Relaxed surfaces of CaScO2 (Fd-3m)

Miller indices refer to the conventional cell with roughly a = 9.2 Å. A slab's termination, or an adsorbate's site, needn't be the most stable one. Unless it was free, the lattice is the bulk crystal's, which may come from another functional.

A (100) slab (12 Ca, 24 O and 12 Sc atoms), relaxed in r2SCAN:
48
Lattice="6.4988 0 0 0 6.4988 0 0 0 26.6494" pbc="T T F"
Ca 0.008 3.249 7.386
Ca 3.242 3.249 7.386
O 4.874 1.477 7.582
O 4.874 5.022 7.582
Sc 0 0 7.664
Sc 3.249 0 7.664
O 1.625 1.51 7.705
O 1.625 4.989 7.705
O 0.104 0 9.795
O 3.146 0 9.795
Sc 1.625 1.656 9.874
Ca 4.874 1.655 9.888
O 0.107 3.249 9.89
O 3.143 3.249 9.89
Sc 1.625 4.842 9.874
Ca 4.874 4.844 9.888
O 1.625 1.727 12.111
O 1.625 4.772 12.111
Ca 0 0 12.174
Ca 3.25 0 12.174
Sc 3.25 3.249 12.167
Sc 6.498 3.249 12.167
O 4.874 1.721 12.256
O 4.874 4.778 12.256
O 3.346 3.249 14.393
O 6.403 3.249 14.393
O 3.351 0 14.539
O 6.397 0 14.539
Ca 1.625 1.625 14.475
Sc 4.874 1.625 14.482
Ca 1.625 4.874 14.475
Sc 4.874 4.873 14.482
Sc 3.281 0 16.776
Sc 6.467 0 16.776
O 4.874 1.518 16.76
Ca 3.279 3.249 16.761
Ca 6.469 3.249 16.761
O 4.874 4.981 16.76
O 1.625 1.521 16.855
O 1.625 4.978 16.855
O 0.115 0 18.944
O 3.135 0 18.944
Sc 1.625 1.625 18.985
Sc 1.625 4.874 18.985
O 0.147 3.249 19.067
O 3.102 3.249 19.067
Ca 4.874 1.617 19.263
Ca 4.874 4.882 19.263

A (311) slab (16 Ca, 32 O and 16 Sc atoms), relaxed in r2SCAN with the first 25 atoms held:
64
Lattice="6.4988 0 0 -3.2494 10.777 0 0 0 26.7333" pbc="T T F"
O -1.625 7.408 11.08
Ca 1.625 3.429 11.667
Sc 4.874 3.429 11.667
Sc 0 8.818 11.667
Sc 3.249 8.818 11.667
O 1.625 10.227 12.253
O -0.1 4.869 12.423
O 3.349 4.869 12.423
O -1.625 10.167 12.381
Ca 0 0.98 13.052
Ca 3.249 0.98 13.052
Sc -1.625 6.368 13.052
Ca 1.625 6.368 13.052
O 4.874 2.57 13.724
O -0.1 7.868 13.681
O 3.349 7.868 13.681
O 1.625 2.509 13.851
Sc 0 3.919 14.438
Sc 3.249 3.919 14.438
Sc -1.625 9.307 14.438
Ca 1.625 9.307 14.438
O 4.874 5.328 15.024
O 1.625 5.268 15.152
O -3.15 10.747 15.194
O -0.1 10.747 15.194
Ca -0.02 0.43 7.114
Ca 3.27 0.43 7.114
O 1.625 1.73 8.241
O 4.874 1.655 8.346
Ca -1.625 8.405 8.561
Sc 1.625 8.579 8.882
Sc -0.001 2.948 9.021
Sc 3.25 2.948 9.021
O 1.625 4.251 9.575
O 4.874 4.241 9.66
O 0.114 9.819 9.726
O 3.135 9.819 9.726
Ca 0.007 5.884 10.148
Ca 3.242 5.884 10.148
Ca 1.625 0.453 10.209
Sc 4.874 0.496 10.249
O -0.091 1.992 10.898
O 3.34 1.992 10.898
O 1.625 7.514 11.005
Ca -0.05 6.847 15.828
Ca 3.299 6.847 15.828
Ca 4.874 1.463 15.943
Sc 1.625 1.438 15.955
O 0.136 2.997 16.407
O 3.113 2.997 16.407
O -1.625 8.461 16.364
O 1.625 8.273 16.569
Sc 1.625 4.41 17.095
Ca 4.874 4.252 17.394
Sc -0.021 9.789 17.429
Sc 3.27 9.789 17.429
O 4.874 0.088 17.631
O 1.625 0.258 17.578
O 0.143 5.724 17.837
O 3.106 5.724 17.837
Sc 1.625 7.307 18.473
O 0.062 8.428 18.886
O 3.187 8.428 18.886
Ca -1.625 7.083 19.059

A (210) slab (20 Ca, 40 O and 20 Sc atoms), relaxed in r2SCAN with the first 24 atoms held:
80
Lattice="9.1907 0 0 -4.5953 10.2755 0 0 0 25.2955" pbc="T T F"
O 4.525 2.024 11.526
Sc 2.298 2.055 11.62
Ca 6.893 2.055 11.62
Sc 0 7.193 11.62
Ca 4.595 7.193 11.62
O 2.227 7.287 11.589
O 0.071 2.087 11.715
O -2.227 7.098 11.652
Sc 0 4.11 12.648
Ca 4.595 4.11 12.648
O 6.964 4.205 12.616
Ca -2.298 9.248 12.648
O 0.071 9.216 12.553
Sc 2.298 9.248 12.648
O 2.227 4.016 12.679
O 4.525 9.279 12.742
O 2.227 1.122 13.644
O -0.071 6.134 13.581
O 6.964 0.933 13.707
Sc 0 1.028 13.675
Ca 4.595 1.028 13.675
Sc -2.298 6.165 13.675
Ca 2.298 6.165 13.675
O 4.666 6.197 13.77
Ca 8.56 0.318 6.882
Ca 5.148 0.162 6.981
Sc 6.724 4.176 7.687
O 2.312 9.401 7.709
O 4.764 4.271 7.848
Ca 0.184 6.392 8.114
O 0.39 1.084 8.616
O -2.457 6.062 8.641
Sc 4.469 6.119 8.636
Sc 2.359 1.127 8.689
O 2.42 6.423 8.67
O 4.453 1.157 8.828
Ca -2.291 8.227 9.287
Ca -0.022 3.112 9.41
Sc 2.334 8.374 9.366
Sc 4.592 3.088 9.536
O 4.516 8.1 9.548
O 6.764 3.323 9.593
O 2.419 2.965 9.69
O 0.123 8.22 9.726
O 2.402 0.061 10.52
Ca 2.221 5.138 10.534
O 4.623 5.134 10.509
Ca 4.561 10.259 10.511
Sc -2.227 5.198 10.617
Sc 0.055 10.242 10.564
O -0.082 5.198 10.698
O 2.216 10.119 10.738
O 0.099 3.048 14.67
Sc 2.251 3.1 14.693
O -2.396 8.088 14.729
Ca -0.001 8.201 14.704
Sc 4.578 8.22 14.731
O 2.389 8.309 14.692
O 4.506 3.088 14.767
Ca 6.941 3.085 14.823
O -2.356 5.293 15.58
O 4.478 10.267 15.571
O 2.428 5.092 15.66
O 4.673 0.033 15.823
Sc 4.61 5.05 15.827
Ca -2.368 10.192 15.802
Sc 2.329 10.255 15.886
Ca 0.014 5.119 15.973
O 2.342 2.062 16.462
O 4.713 7.024 16.506
O 6.925 1.852 16.731
Sc -2.384 7.128 16.699
Sc 4.321 2.059 16.801
O -0.106 7.257 16.775
Ca 0.15 1.845 17.05
Ca 2.465 7.083 17.008
O 4.825 3.875 17.43
O 1.983 9.144 17.514
Sc 0.031 9.155 17.685
Ca 6.644 3.314 18.482

A (110) slab (16 Ca, 32 O and 16 Sc atoms), relaxed in r2SCAN:
64
Lattice="6.4988 0 0 0 9.1907 0 0 0 28.0176" pbc="T T F"
Ca 4.874 6.598 6.596
Sc 1.625 6.711 7.705
O 1.625 4.749 7.853
O 4.874 4.838 7.88
Ca 3.26 0.177 8.857
Ca 6.489 0.177 8.857
Sc 3.279 4.442 9.004
Sc 6.469 4.442 9.004
O 0.216 6.77 9.246
O 3.033 6.77 9.246
O 3.356 2.415 9.403
O 6.392 2.415 9.403
Ca 4.874 6.92 10.574
O 4.874 4.507 10.678
O 1.625 4.657 10.708
O 4.874 0.104 10.798
Ca 1.625 2.28 10.795
Sc 4.874 2.285 10.776
Sc 1.625 6.937 10.766
O 1.625 9.111 10.837
O 0.087 6.967 12.344
O 3.162 6.967 12.344
O 3.364 2.224 12.418
O 6.384 2.224 12.418
Ca 3.252 4.603 12.39
Ca 6.496 4.603 12.39
Sc 3.253 9.183 12.375
Sc 6.495 9.183 12.375
O 4.874 0.062 13.91
O 1.625 9.123 13.908
Ca 1.625 2.297 14.046
Sc 4.874 2.301 14.033
Sc 1.625 6.896 13.985
Ca 4.874 6.892 13.971
O 4.874 4.528 14.11
O 1.625 4.658 14.108
Ca 0.002 0.008 15.628
Ca 3.247 0.008 15.628
Sc 0.004 4.587 15.642
Sc 3.245 4.587 15.642
O 0.115 6.819 15.599
O 3.134 6.819 15.599
O 3.337 2.372 15.673
O 6.411 2.372 15.673
O 4.874 4.515 17.18
O 1.625 4.7 17.219
Sc 1.625 6.881 17.242
Ca 4.874 6.875 17.222
O 4.874 0.061 17.309
Sc 4.874 2.341 17.251
O 1.625 9.102 17.34
Ca 1.625 2.325 17.444
O 0.107 7.011 18.615
O 3.143 7.011 18.615
O 3.466 2.175 18.771
O 6.282 2.175 18.771
Sc 0.03 9.038 19.014
Sc 3.219 9.038 19.014
Ca 0.01 4.773 19.161
Ca 3.239 4.773 19.161
O 1.625 0.243 20.138
O 4.874 0.154 20.165
Sc 4.874 2.116 20.313
Ca 1.625 2.002 21.422
